Relaxed structures: P-3m1 CaMg2Bi2(0001) on F-43m InP(111)B

3 cells of CaMg2Bi2(0001) on 4 of InP(111)B, with [01-10] along [10-1]; the film is strained by +1.5% and +1.5% in the plane and −0.9% along its normal. The learned potential PET-MAD placed the film on the substrate, for up to three pairs of terminations. DFT then relaxed up to 6 Å on each side of the interface, with the rest of the substrate held and the rest of the film rigid, and the same atoms of each slab alone.

The interface (18 Bi, 9 Ca, 28 In, 18 Mg and 28 P atoms), relaxed in r2SCAN+rVV10:
101
Lattice="8.3241 0 0 -4.162 7.2089 0 0 0 57.6" pbc="T T F"
In 4.173 2.575 6.85
In -2.222 5.916 6.849
In 2.248 5.921 6.848
P 0.015 0.289 6.965
P -1.818 3.456 6.964
P 1.844 3.461 6.961
P 0.013 7.205 7.033
In 0.009 0.018 9.553
In -2.058 3.595 9.553
In 2.071 3.595 9.55
In 0.01 7.208 9.643
P 2.083 1.206 10.441
P 6.259 1.204 10.442
P 0.007 4.796 10.441
P 4.169 4.805 10.422
In 2.081 1.202 12.982
In 6.243 1.202 12.982
In 0 4.806 12.982
In 4.162 4.806 12.982
P 0 2.403 13.831
P 4.162 2.403 13.831
P -2.081 6.007 13.831
P 2.081 6.007 13.831
In 0 2.403 16.38
In 4.162 2.403 16.38
In -2.081 6.007 16.38
In 2.081 6.007 16.38
P 0 0 17.229
P 4.162 0 17.229
P -2.081 3.604 17.229
P 2.081 3.604 17.229
In 0 0 19.778
In 4.162 0 19.778
In -2.081 3.604 19.778
In 2.081 3.604 19.778
P 2.081 1.202 20.628
P 6.243 1.202 20.628
P 0 4.806 20.628
P 4.162 4.806 20.628
In 2.081 1.202 23.176
In 6.243 1.202 23.176
In 0 4.806 23.176
In 4.162 4.806 23.176
P -0.012 2.415 24.022
P 4.158 2.385 24.02
P -2.081 6.006 24.034
P 2.099 6.011 24.018
In 4.18 2.272 26.563
In -0.131 2.446 26.565
In -2.092 6.004 26.586
In 2.17 6.096 26.56
P 2.077 3.607 27.238
P 0.068 0.103 27.513
P 6.105 3.615 27.515
P 0.044 7.087 27.51
In 2.076 3.613 29.73
Mg 0.455 0.788 29.904
Mg 5.317 3.606 29.907
Mg 0.44 6.413 29.905
Bi 3.355 1.399 31.278
Bi -0.481 3.619 31.278
Bi 3.347 5.814 31.28
Ca 6.236 1.208 33.008
Ca -2.088 6.013 33.009
Ca 2.071 3.606 33.314
Bi 0.666 1.173 34.919
Bi 4.886 3.61 34.917
Bi 0.667 6.046 34.917
Mg 3.462 1.211 35.903
Mg -0.7 3.613 35.903
Mg 3.462 6.016 35.903
Mg 0.687 1.208 37.884
Mg 4.849 3.611 37.884
Mg 0.687 6.014 37.884
Bi 3.462 1.209 38.856
Bi -0.7 3.612 38.856
Bi 3.462 6.015 38.856
Ca 6.236 1.21 40.683
Ca 2.074 3.613 40.683
Ca -2.088 6.016 40.683
Bi 0.687 1.21 42.508
Bi 4.849 3.613 42.508
Bi 0.687 6.016 42.508
Mg 3.462 1.211 43.482
Mg -0.7 3.613 43.482
Mg 3.462 6.016 43.482
Mg 0.687 1.208 45.462
Mg 4.849 3.611 45.462
Mg 0.687 6.014 45.462
Bi 3.462 1.209 46.435
Bi -0.7 3.612 46.435
Bi 3.462 6.015 46.435
Ca 6.24 1.211 48.272
Ca 2.078 3.614 48.272
Ca -2.084 6.017 48.272
Bi 0.685 1.21 50.215
Bi 4.847 3.613 50.215
Bi 0.685 6.016 50.215
Mg 3.458 1.211 50.782
Mg -0.704 3.614 50.782
Mg 3.458 6.017 50.782

The strained slab of P-3m1 CaMg2Bi2(0001) alone (18 Bi, 9 Ca and 18 Mg atoms), relaxed in r2SCAN+rVV10:
45
Lattice="8.3241 0 0 -4.162 7.2089 0 0 0 33.6" pbc="T T F"
Mg 0.68 1.201 6.67
Mg 4.843 3.604 6.669
Mg 0.68 6.008 6.669
Bi 3.456 1.206 7.256
Bi -0.704 3.608 7.257
Bi 3.457 6.01 7.256
Ca 6.232 1.201 9.223
Ca 2.07 3.604 9.222
Ca -2.092 6.007 9.223
Bi 0.682 1.204 11.037
Bi 4.844 3.607 11.037
Bi 0.682 6.01 11.037
Mg 3.459 1.207 12.021
Mg -0.703 3.61 12.021
Mg 3.459 6.013 12.021
Mg 0.683 1.204 14.001
Mg 4.845 3.607 14.001
Mg 0.683 6.01 14.001
Bi 3.458 1.206 14.974
Bi -0.704 3.609 14.974
Bi 3.458 6.012 14.974
Ca 6.233 1.206 16.801
Ca 2.071 3.609 16.801
Ca -2.091 6.012 16.801
Bi 0.683 1.207 18.626
Bi 4.845 3.61 18.626
Bi 0.683 6.013 18.626
Mg 3.459 1.207 19.599
Mg -0.703 3.61 19.599
Mg 3.459 6.013 19.599
Mg 0.683 1.204 21.58
Mg 4.845 3.607 21.58
Mg 0.683 6.01 21.58
Bi 3.458 1.206 22.552
Bi -0.704 3.609 22.552
Bi 3.458 6.012 22.552
Ca 6.236 1.208 24.39
Ca 2.075 3.61 24.39
Ca -2.087 6.013 24.39
Bi 0.681 1.207 26.333
Bi 4.843 3.61 26.333
Bi 0.681 6.013 26.333
Mg 3.454 1.208 26.9
Mg -0.708 3.611 26.9
Mg 3.454 6.014 26.9

The interface (18 Bi, 9 Ca, 28 In, 18 Mg and 28 P atoms), relaxed in r2SCAN+rVV10:
101
Lattice="8.3241 0 0 -4.162 7.2089 0 0 0 60.48" pbc="T T F"
P -2.079 6.01 7.398
In -2.077 3.839 8.967
In -3.952 7.098 8.973
In -0.203 7.091 8.974
P 6.247 1.202 9.556
In 2.088 3.614 9.857
P 2.087 1.191 10.147
P -0.014 4.817 10.147
P 4.189 4.822 10.148
In 6.242 1.203 12.336
In 2.081 1.203 12.673
In 0.002 4.806 12.672
In 4.161 4.806 12.674
P 0 2.403 13.433
P 4.162 2.403 13.433
P -2.081 6.007 13.433
P 2.081 6.007 13.433
In 0 2.403 15.981
In 4.162 2.403 15.981
In -2.081 6.007 15.981
In 2.081 6.007 15.981
P 0 0 16.831
P 4.162 0 16.831
P -2.081 3.604 16.831
P 2.081 3.604 16.831
In 0 0 19.38
In 4.162 0 19.38
In -2.081 3.604 19.38
In 2.081 3.604 19.38
P 2.081 1.202 20.229
P 6.243 1.202 20.229
P 0 4.806 20.229
P 4.162 4.806 20.229
In 2.081 1.202 22.778
In 6.243 1.202 22.778
In 0 4.806 22.778
In 4.162 4.806 22.778
P 0 2.403 23.628
P 4.162 2.403 23.628
P -2.081 6.007 23.628
P 2.081 6.007 23.628
In 0.029 2.419 26.186
In 4.114 2.424 26.183
In 2.081 5.949 26.177
In -2.117 6.054 26.171
P 8.283 0.005 27.019
P -2.084 3.638 26.963
P 0.008 7.195 26.989
P 2.069 3.601 27.176
In 4.148 0.378 29.479
In 6.127 3.57 29.474
In 0.018 0.049 29.565
In 1.761 3.737 29.807
P 2.055 1.202 30.51
P 6.274 1.27 30.49
P 4.159 4.836 30.501
Mg 1.775 0.251 32.835
Mg 1.387 4.776 32.788
Mg 5.894 2.111 32.861
Bi 4.41 4.804 33.177
Bi 0.231 2.424 33.933
Bi 0.235 7.121 33.938
Ca 7.146 0.039 35.595
Ca 2.974 2.3 35.6
Ca -1.037 4.77 35.658
Bi 5.777 2.396 37.406
Bi 1.684 4.774 37.425
Bi -2.544 7.149 37.408
Mg 0.254 2.373 38.392
Mg 4.416 4.776 38.392
Mg 0.254 7.179 38.392
Mg 5.803 2.37 40.372
Mg 1.641 4.773 40.372
Mg -2.521 7.176 40.372
Bi 0.254 2.372 41.345
Bi 4.416 4.775 41.345
Bi 0.254 7.178 41.345
Ca 3.028 2.372 43.172
Ca -1.134 4.775 43.172
Ca 3.028 7.178 43.172
Bi 5.803 2.373 44.997
Bi 1.641 4.776 44.997
Bi -2.521 7.179 44.997
Mg 0.254 2.373 45.97
Mg 4.416 4.776 45.97
Mg 0.254 7.179 45.97
Mg 5.803 2.37 47.95
Mg 1.641 4.773 47.95
Mg -2.521 7.176 47.95
Bi 0.254 2.372 48.923
Bi 4.416 4.775 48.923
Bi 0.254 7.178 48.923
Ca 3.032 2.373 50.761
Ca -1.13 4.776 50.761
Ca 3.032 7.179 50.761
Bi 5.801 2.373 52.703
Bi 1.639 4.775 52.703
Bi -2.523 7.178 52.703
Mg 0.25 2.374 53.271
Mg 4.412 4.777 53.271
Mg 0.25 7.179 53.271
